Relaxed structures: MgYPt2P2

In MgYPt2P2, one Y atom in 6 was replaced by Er or Lu. All runs used one cell of 36 atoms, in which the atoms and the lattice relaxed.

MgYPt2P2 (P63/mmc), relaxed in r2SCAN:
{"group": "P6_3/mmc", "cell": {"a": 4.019, "c": 15.115}, "sites": [["Mg", "2b", 0, 0, 0.25], ["P", "4f", "1/3", "2/3", 0.6208], ["Pt", "4f", "1/3", "2/3", 0.1424], ["Y", "2a", 0, 0, 0]]}

MgYPt2P2 (P63/mmc), relaxed in PBEsol:
{"group": "P6_3/mmc", "cell": {"a": 4.024, "c": 14.612}, "sites": [["Mg", "2b", 0, 0, 0.25], ["P", "4f", "1/3", "2/3", 0.1205], ["Pt", "4f", "1/3", "2/3", 0.6442], ["Y", "2a", 0, 0, 0]]}

MgYPt2P2 (P63/mmc), relaxed in r2SCAN+SOC:
{"group": "P6_3/mmc", "cell": {"a": 4.013, "c": 15.119}, "sites": [["Mg", "2b", 0, 0, 0.25], ["P", "4f", "1/3", "2/3", 0.1206], ["Pt", "4f", "1/3", "2/3", 0.6427], ["Y", "2a", 0, 0, 0]]}

MgYPt2P2 (P63/mmc), relaxed in HSE06:
{"group": "P6_3/mmc", "cell": {"a": 4.011, "c": 15.101}, "sites": [["Mg", "2b", 0, 0, 0.25], ["P", "4f", "1/3", "2/3", 0.1205], ["Pt", "4f", "1/3", "2/3", 0.6418], ["Y", "2a", 0, 0, 0]]}

Lu substituting for Y in MgYPt2P2 (P63/mmc), 1 in 6, relaxed in r2SCAN:
{"group": "P-31m", "cell": {"a": 6.957, "c": 15.078}, "sites": [["Lu", "1a", 0, 0, 0], ["Mg", "2e", 0, 0, 0.2492], ["Mg", "4h", "1/3", "2/3", 0.2493], ["P", "6k", 0, 0.3326, 0.8806], ["P", "6k", 0, 0.3333, 0.6211], ["Pt", "6k", 0, 0.3326, 0.141], ["Pt", "6k", 0, 0.3334, 0.3571], ["Y", "1b", 0, 0, 0.5], ["Y", "2c", "1/3", "2/3", 0], ["Y", "2d", "1/3", "2/3", 0.5]]}

Lu substituting for Y in MgYPt2P2 (P63/mmc), 1 in 6, relaxed in PBEsol:
{"group": "P-31m", "cell": {"a": 6.966, "c": 14.567}, "sites": [["Lu", "1a", 0, 0, 0], ["Mg", "2e", 0, 0, 0.2493], ["Mg", "4h", "1/3", "2/3", 0.2493], ["P", "6k", 0, 0.3326, 0.8809], ["P", "6k", 0, 0.3333, 0.6209], ["Pt", "6k", 0, 0.3325, 0.143], ["Pt", "6k", 0, 0.3334, 0.3552], ["Y", "1b", 0, 0, 0.5], ["Y", "2c", "1/3", "2/3", 0], ["Y", "2d", "1/3", "2/3", 0.5]]}

Lu substituting for Y in MgYPt2P2 (P63/mmc), 1 in 6, relaxed in r2SCAN+SOC:
{"group": "P-31m", "cell": {"a": 6.947, "c": 15.078}, "sites": [["Lu", "1a", 0, 0, 0], ["Mg", "2e", 0, 0, 0.2492], ["Mg", "4h", "1/3", "2/3", 0.2492], ["P", "6k", 0, 0.3326, 0.8808], ["P", "6k", 0, 0.3333, 0.621], ["Pt", "6k", 0, 0.3325, 0.1413], ["Pt", "6k", 0, 0.3334, 0.3568], ["Y", "1b", 0, 0, 0.5], ["Y", "2c", "1/3", "2/3", 0], ["Y", "2d", "1/3", "2/3", 0.5]]}

Lu substituting for Y in MgYPt2P2 (P63/mmc), 1 in 6, relaxed in HSE06:
{"group": "P-31m", "cell": {"a": 6.943, "c": 15.073}, "sites": [["Lu", "1a", 0, 0, 0], ["Mg", "2e", 0, 0, 0.2495], ["Mg", "4h", "1/3", "2/3", 0.2495], ["P", "6k", 0, 0.3331, 0.8805], ["P", "6k", 0, 0.3333, 0.6208], ["Pt", "6k", 0, 0.3324, 0.1408], ["Pt", "6k", 0, 0.3334, 0.3578], ["Y", "1b", 0, 0, 0.5], ["Y", "2c", "1/3", "2/3", 0], ["Y", "2d", "1/3", "2/3", 0.5]]}
